Relaxed surfaces of Li6SiBe5Sn4Cu4S20 (I-4)

Miller indices refer to the conventional cell with roughly a = 12.0 Å, c = 10.4 Å. A slab's termination, or an adsorbate's site, needn't be the most stable one. Unless it was free, the lattice is the bulk crystal's, which may come from another functional.

A (121) slab (15 Be, 12 Cu, 18 Li, 60 S, 3 Si and 12 Sn atoms), relaxed in r2SCAN with the first 46 atoms held:
120
Lattice="9.9487 0 0 1.9136 15.7347 0 0 0 28.0934" pbc="T T F"
Li 5.357 1.768 11.363
Li 4.086 8.03 11.361
Li 8.539 11.243 11.362
Li 2.893 14.376 11.413
S 3.213 2.61 11.911
S 7.568 5.75 11.91
S 1.972 8.969 11.999
S 6.406 12.037 12.017
S 10.647 15.016 12.117
Be 3.264 4.659 12.444
Be 8.853 1.379 12.599
Be 7.653 7.779 12.555
Be 2.005 11.021 12.588
Be 6.54 14.058 12.589
S 6.899 1.991 13.144
S 1.337 5.23 13.072
S 4.553 14.621 13.13
S 5.671 8.288 13.152
S 10.003 11.707 13.197
Sn 2.488 1.208 13.739
Sn 6.801 4.336 13.71
Si 9.949 13.79 13.748
Sn 1.221 7.528 13.773
Sn 5.56 10.619 13.768
S 4.528 5.005 14.129
S 10.149 1.79 14.206
S 8.897 8.201 14.233
S 3.303 11.342 14.232
S 7.929 14.395 14.202
Li 10.331 4.067 14.94
Cu 9.07 10.422 14.922
Cu 3.482 13.549 14.892
Cu 6.021 0.875 14.968
Cu 4.767 7.155 14.979
S 11.215 14.044 15.474
S 3.882 1.454 15.695
S 8.126 4.636 15.696
S 2.655 7.75 15.704
S 6.931 10.832 15.733
Li 9.443 0.605 16.132
Li 3.947 3.818 16.133
Li 2.678 10.078 16.133
Li 7.057 13.203 16.084
Li 8.25 6.95 16.183
S 10.483 10.919 16.681
S 4.89 14.06 16.68
S 7.911 10.087 7.219
S 4.656 0.821 7.281
S 9.136 3.729 7.285
S 2.341 13.208 7.294
S 3.432 6.67 7.49
S 5.928 12.694 8.095
Be 7.739 11.818 8.213
Be 9.058 5.444 8.31
S 7.191 6.287 8.278
S 1.483 9.362 8.285
Be 2.104 14.905 8.339
S 10.164 15.674 8.333
Be 4.469 2.497 8.357
S 2.634 3.408 8.421
Be 3.319 8.479 8.372
Sn 8.232 2.271 8.893
Sn 7.118 8.607 8.868
Sn 1.472 11.696 8.873
Sn 5.857 14.961 8.855
Si 2.68 5.463 9.002
S 6.009 3.1 9.549
S 10.591 6.108 9.526
S 4.83 9.282 9.469
S 9.181 12.465 9.489
S 3.585 15.667 9.527
Li 4.925 11.611 10.013
Cu 1.755 2.163 10.148
Cu 6.154 5.322 10.091
Cu 10.585 8.353 10.169
Cu 9.312 14.651 10.203
S 3.931 5.733 10.781
S 8.425 8.877 10.942
S 7.184 15.172 10.937
S 9.548 2.494 10.968
S 2.737 12.045 10.951
Li 9.727 4.831 11.316
S 7.329 1.526 16.77
S 1.796 4.633 16.794
S 6.062 7.623 16.854
Be 10.476 12.951 17.154
Be 3.131 0.36 17.291
Be 7.425 3.562 17.32
Be 1.9 6.652 17.32
Be 6.29 9.725 17.344
S 8.557 13.506 17.936
S 5.461 4.263 17.965
S 9.894 7.269 18.025
S 4.321 10.281 18.018
S 1.159 0.918 18.053
Si 5.379 6.384 18.444
Sn 4.1 12.678 18.439
Sn 6.673 0.087 18.573
Sn 9.869 9.627 18.634
Sn 1.092 3.308 18.651
S 1.779 13.238 18.873
S 4.366 0.739 19.019
S 3.323 6.89 18.956
S 7.524 10.184 19.048
S 8.693 3.906 19.074
Cu 8.404 6.144 19.234
Cu 4.186 2.985 19.259
Cu 2.994 9.1 19.332
Cu 11.636 15.459 19.283
Li 7.216 12.487 19.685
Li 5.87 8.912 20.037
S 6.424 6.623 20.269
Li 4.639 15.369 20.281
S 7.965 0.172 20.611
S 2.437 3.386 20.642
S 1.296 9.751 20.616
Li 8.191 2.425 20.748
Li 3.712 5.344 20.66
S 4.954 13.011 20.656
Li 2.316 11.876 20.757

A (100) slab (10 Be, 8 Cu, 12 Li, 40 S, 2 Si and 8 Sn atoms), relaxed in r2SCAN:
80
Lattice="10.324 0 0 0 12.0274 0 0 0 26.1603" pbc="T T F"
S 1.697 9.493 7.103
S 7.959 3.43 7.596
Sn 4.279 3.985 7.847
Li 10.048 4.763 7.774
S 9.055 6.843 7.784
S 1.553 0.807 8.037
Be 2.366 11.068 8.182
S 3.693 6.322 8.252
S 6.206 0.76 8.477
Sn 0.244 8.422 8.607
Cu 7.756 11.327 8.652
Li 4.898 8.29 8.875
S 6.658 4.237 9.046
Be 7.575 2.194 9.127
Cu 2.609 2.333 9.21
S 1.452 4.309 9.449
S 3.921 10.44 9.488
S 9.148 10.161 9.727
Li 7.932 6.266 9.798
Li 0.217 0.117 9.859
Be 2.637 6.063 10.005
Si 5.171 12.016 10.204
S 8.889 1.709 10.638
S 1.513 7.735 10.597
S 6.559 8.046 10.646
S 4.005 1.668 10.898
Sn 0.008 3.551 11.253
Li 5.369 3.584 11.287
Cu 2.659 9.634 11.274
Be 7.763 9.67 11.26
S 3.819 5.395 11.702
S 6.498 11.38 11.779
S 8.922 5.382 11.909
S 1.501 11.558 11.885
Li 0.04 7.244 12.415
Be 2.683 1.152 12.516
Sn 5.218 7.212 12.481
Cu 7.755 1.153 12.574
S 1.533 2.879 12.998
S 8.893 9.074 12.958
S 6.695 3.135 13.162
S 3.731 8.967 13.202
Cu 2.593 4.861 13.586
Be 7.845 4.862 13.644
Sn 0.056 10.829 13.679
Li 5.202 10.797 13.745
S 3.76 0.632 14.251
S 6.663 6.483 14.275
S 1.336 6.661 14.382
S 8.981 0.619 14.459
Li 0.207 2.43 14.873
Sn 5.17 2.463 14.907
Be 2.601 8.371 14.9
Cu 7.821 8.408 14.886
S 9.167 4.346 15.262
S 3.727 4.304 15.522
S 1.397 9.995 15.514
S 6.675 10.306 15.564
Si 0.009 6.025 15.957
Be 7.799 11.978 16.155
Li 5.379 5.897 16.302
S 3.986 7.88 16.434
Li 2.77 11.775 16.362
S 6.614 1.705 16.711
S 9.083 7.601 16.672
Cu 7.771 3.681 16.951
Be 2.413 3.82 17.034
S 1.496 1.776 17.114
Li 10.06 9.751 17.285
Cu 2.594 6.714 17.508
Sn 5.406 9.619 17.554
S 1.044 5.254 17.684
S 8.855 11.719 17.909
Be 7.528 6.973 17.979
S 6.715 5.207 18.123
Sn 9.441 2.029 18.313
Li 4.886 1.251 18.386
S 3.894 11.198 18.377
S 2.797 2.583 18.565
S 6.859 8.548 19.057

A (121) slab (15 Be, 12 Cu, 18 Li, 60 S, 3 Si and 12 Sn atoms), relaxed in r2SCAN with the first 50 atoms held:
120
Lattice="9.9487 0 0 1.9136 15.7347 0 0 0 28.59" pbc="T T F"
Li 1.269 2.934 11.362
Li 5.572 6.066 11.412
Li 9.949 9.194 11.362
Li 8.678 15.456 11.361
S 7.805 10.035 11.91
S 2.211 13.176 11.91
S 4.65 0.66 11.998
S 9.084 3.727 12.016
S 3.377 6.707 12.117
Be 7.856 12.085 12.443
Be 4.683 2.712 12.588
Be 9.218 5.749 12.588
Be 3.496 8.805 12.599
Be 2.296 15.205 12.554
S 7.231 6.311 13.129
S 1.543 9.416 13.144
S 5.929 12.655 13.071
S 2.733 3.397 13.196
S 10.263 15.713 13.152
Si 2.678 5.481 13.747
Sn 7.08 8.634 13.739
Sn 1.444 11.761 13.709
Sn 8.238 2.31 13.767
Sn 5.813 14.954 13.773
S 9.12 12.43 14.128
S 5.981 3.033 14.231
S 10.608 6.085 14.201
S 4.793 9.215 14.206
S 3.54 15.626 14.232
Cu 1.8 2.113 14.921
Cu 6.161 5.24 14.892
Li 4.974 11.492 14.94
Cu 10.613 8.301 14.967
Cu 9.359 14.58 14.978
S 3.945 5.735 15.474
S 9.61 2.523 15.732
S 8.474 8.879 15.695
S 2.77 12.061 15.695
S 7.247 15.175 15.703
Li 5.357 1.768 16.132
Li 9.735 4.894 16.083
Li 4.086 8.03 16.131
Li 8.539 11.243 16.132
Li 2.893 14.376 16.182
S 3.213 2.61 16.68
S 7.568 5.75 16.68
S 1.972 8.969 16.769
S 6.406 12.037 16.786
S 10.647 15.016 16.887
Be 3.264 4.659 17.213
S 0.58 1.756 7.186
S 9.221 8.226 7.261
S 3.808 11.13 7.267
S 8.005 14.169 7.473
S 8.51 4.358 8.085
Be 10.348 3.481 8.196
S 4.235 1.305 8.315
S 2.867 7.283 8.306
Be 9.059 9.916 8.331
Be 3.717 12.862 8.293
S 1.845 13.689 8.258
Be 5.982 0.262 8.359
S 7.239 10.859 8.387
Be 4.667 6.497 8.581
Sn 4.292 3.787 8.77
Sn 8.561 6.616 8.846
Sn 9.791 0.28 8.869
Sn 2.894 9.668 8.864
Si 7.284 12.93 8.975
S 1.871 4.114 9.43
S 7.525 0.973 9.48
S 6.248 7.324 9.457
S 10.613 10.505 9.506
S 5.243 13.594 9.478
Cu 3.344 0.174 10.097
Li 7.602 3.283 10.11
Cu 6.349 9.616 10.125
Cu 10.733 12.732 10.079
Cu 2.025 6.254 10.227
S 8.53 13.152 10.756
S 1.171 0.557 10.915
S 9.859 6.862 10.914
S 4.199 9.899 10.927
S 5.423 3.764 10.978
Li 4.385 12.286 11.308
Be 7.695 7.785 17.311
Be 2.018 11.025 17.34
Be 6.544 14.048 17.346
Be 8.969 1.33 17.411
S 6.994 1.98 17.923
S 1.307 5.204 17.945
S 10.029 11.701 17.931
S 4.569 14.661 17.876
S 5.732 8.334 17.983
Sn 6.797 4.338 18.429
Sn 2.618 1.261 18.588
Sn 1.284 7.536 18.582
Sn 5.666 10.702 18.636
Si 9.987 13.798 18.568
S 4.488 4.942 18.911
S 8.928 8.22 19.011
S 3.351 11.394 18.992
S 7.897 14.313 18.976
S 0.286 1.67 19.146
Cu 5.734 0.793 19.294
Cu 4.358 7.172 19.27
Cu 8.725 10.495 19.274
Li 9.945 4.012 19.672
Cu 3.695 13.55 19.726
S 11.101 13.865 20.294
Li 7.466 7.005 20.381
S 4.023 1.446 20.531
S 7.691 4.651 20.625
S 2.621 7.767 20.559
S 6.964 10.931 20.602
Li 5.136 3.539 20.787
Li 2.607 10.099 20.757
Li 6.499 13.355 20.854
Li 2.5 15.631 20.939
S 4.474 14.375 21.562

A (101) slab (10 Be, 8 Cu, 12 Li, 40 S, 2 Si and 8 Sn atoms), relaxed in r2SCAN with the first 36 atoms held:
80
Lattice="9.9487 0 0 -2.6784 9.5813 0 0 0 29.6276" pbc="T T F"
Be -0.818 5.238 11.429
S 3.507 1.332 11.907
Sn 1.234 2.121 11.938
S 2.702 7.749 11.908
Cu 0.59 8.626 12.241
S 4.822 4.514 12.639
Li 2.678 5.517 12.695
S 6.698 1.664 12.937
Be 4.771 2.471 13.197
S 8.374 5.062 13.418
S 6.408 8.09 13.409
Sn 4.136 8.902 13.472
Cu 6.235 5.821 13.917
S 0.467 1.791 14.203
Li 8.248 2.831 14.294
S -0.315 8.553 14.389
Be -2.296 9.291 14.654
S 2.054 5.366 14.974
Sn -0.203 6.224 15.016
S 4.09 2.405 15.241
Cu 1.874 3.123 15.499
S 3.385 8.536 15.729
Li 3.949 0.086 15.814
S 5.303 5.566 16.052
Be 3.352 6.463 16.239
S 7.376 2.734 16.519
Si 5.357 3.484 16.612
S 6.831 9.149 16.615
Cu 7.371 0.432 16.958
S -1.049 5.867 17.24
Li 6.766 6.881 17.413
S 0.804 3.072 17.562
Be 8.765 3.829 17.75
S 3.242 0.018 18.073
Sn 0.955 0.754 18.189
S 2.587 6.389 18.199
S 9.532 0.165 7.028
Sn 4.466 9.114 7.088
S -1.271 6.519 7.587
S 1.121 2.923 7.877
Cu 6.824 7.728 8.025
Li -0.902 4.209 8.128
S 2.723 0.022 8.348
Be 0.856 1.005 8.53
S 4.146 3.671 8.669
S 2.06 6.815 8.702
Si 0.026 7.575 8.863
Cu 2.059 4.532 9.061
S 6.341 0.34 9.313
Li 4.209 1.398 9.504
S 5.395 7.153 9.693
Be 3.386 7.976 9.915
S 7.816 4.068 10.23
Sn 5.5 4.782 10.28
S -0.084 0.835 10.438
Li 7.672 1.718 10.674
S -0.672 7.271 10.913
Li 7.082 8.173 11.109
S 1.117 4.437 11.237
S 4.589 3.248 18.57
Li 0.365 7.2 18.673
Li 2.339 4.152 18.975
S 6.476 0.323 19.143
Be 4.519 1.263 19.231
S 8.114 3.733 19.761
S 6.209 6.685 19.783
Sn 3.945 7.566 19.785
Cu 5.94 4.363 20.113
Li 8.006 1.534 20.411
S 0.166 0.385 20.513
Be 7.653 7.921 20.529
S -0.509 7.215 20.967
Cu 1.81 1.766 21.117
S 3.986 1.577 21.307
S 1.481 3.968 21.259
Sn -0.883 4.808 21.841
Be 3.171 4.847 21.777
S 4.762 3.532 21.908
S 3.271 6.91 22.023
Li 1.302 8.403 21.956

A (310) slab (15 Be, 12 Cu, 18 Li, 60 S, 3 Si and 12 Sn atoms), relaxed in r2SCAN with the first 40 atoms held:
120
Lattice="10.324 0 0 -5.162 19.0171 0 0 0 24.14" pbc="T T F"
S 3.683 5.72 10.943
S 8.861 1.864 11.044
S -1.377 9.491 10.959
S -1.464 17.072 11.037
Li -0.002 7.568 11.092
Sn 5.149 7.621 11.096
Sn 0.013 11.447 11.146
Li 5.164 11.45 11.093
S 3.89 13.475 11.055
Li 0 15.214 11.132
Si 5.162 15.214 11.132
Sn 0.013 18.981 11.118
Sn -0.013 3.789 11.169
Li 5.16 3.843 11.172
S 3.699 9.547 11.22
S -1.464 13.356 11.227
S 3.89 16.953 11.209
Li 5.164 18.977 11.171
S 3.785 1.919 11.305
S -1.479 5.69 11.321
S -3.89 15.137 12.871
S 1.479 0.189 13.048
Cu 7.671 1.895 13.05
Cu 2.653 5.689 13.027
S 1.463 7.695 12.996
Li -2.581 9.509 13.034
Be 2.581 9.509 13.034
S 6.539 11.583 13.016
Cu 2.653 13.328 13.041
Be -2.665 13.365 12.972
S 1.464 15.309 12.99
Cu -2.653 17.122 13.018
Be 2.665 17.054 12.98
S 1.479 18.828 13.019
Be 2.665 1.964 13.087
S 1.464 3.708 13.078
Be 7.658 5.652 13.096
S 6.539 7.434 13.051
S 1.463 11.322 13.072
S 6.434 3.88 13.197
S 3.8 1.811 7.013
Sn 5.146 11.366 7.041
S -1.521 13.041 6.992
S -1.285 5.818 7.076
S 3.542 9.52 7.125
S 3.482 17.102 7.085
Sn 5.043 18.923 7.141
Li 0.114 11.271 7.349
S 8.815 1.928 7.391
Li -0.101 3.785 7.406
S 3.622 5.705 7.361
Li 4.946 7.715 7.415
S 3.64 13.293 7.392
Li -0.042 18.831 7.387
S -1.342 9.299 7.469
Li 4.869 15.259 7.519
S -1.625 16.975 7.479
Sn 4.81 3.715 7.792
Si -0.514 7.471 7.99
Sn -0.581 14.915 7.995
S 1.31 7.559 9.04
Cu 8.022 5.935 9.141
Cu -2.45 13.255 9.105
S 6.627 0.112 9.194
Li 2.546 1.789 9.193
Be 7.817 1.884 9.195
S 6.712 3.829 9.199
S 1.396 3.965 9.205
Be 2.495 5.744 9.172
S 6.589 7.779 9.157
Be -2.579 9.604 9.222
Cu 2.633 9.579 9.167
S 6.58 11.312 9.171
S 1.482 11.611 9.249
Be 2.728 13.343 9.225
S 1.475 15.132 9.221
Cu 2.708 17.085 9.195
S -3.872 18.835 9.197
Be -2.732 17.113 9.292
S -3.902 15.283 9.383
S -1.434 13.305 14.69
S 3.931 2.036 14.793
S -1.423 5.632 14.814
S 3.803 9.44 14.756
S 3.795 17.097 14.765
Si 5.154 3.812 14.932
S 3.95 5.598 14.938
Sn 0.016 15.242 14.949
S -1.355 17.228 14.928
Sn -0.015 0.058 14.97
S 8.924 2.04 14.994
Sn 0.026 7.578 14.968
Sn 5.158 11.446 14.996
S 3.782 13.41 15.049
S -1.308 9.577 15.09
Li 5.316 15.283 15.098
Li 5.364 0.066 15.188
Li 0.164 3.823 15.219
Li 5.299 7.587 15.199
Li 0.143 11.464 15.206
Be 2.439 5.507 16.342
Be 7.368 1.841 16.355
Cu 2.352 1.935 16.438
Cu 7.275 5.788 16.39
Be 7.498 9.407 16.45
Cu 2.286 9.469 16.438
Be 2.272 13.154 16.43
Cu -2.918 13.368 16.413
Be -2.816 17.04 16.35
S 6.362 3.718 16.666
S 1.542 7.356 16.826
Li 2.444 17.178 16.835
S 6.624 11.278 16.9
S 1.316 14.923 16.917
S -3.677 18.893 16.858
S -3.58 15.367 16.997
S 6.648 0.247 17.105
S 1.629 3.903 17.063
S 6.687 7.767 17.1
S 1.612 11.438 17.071
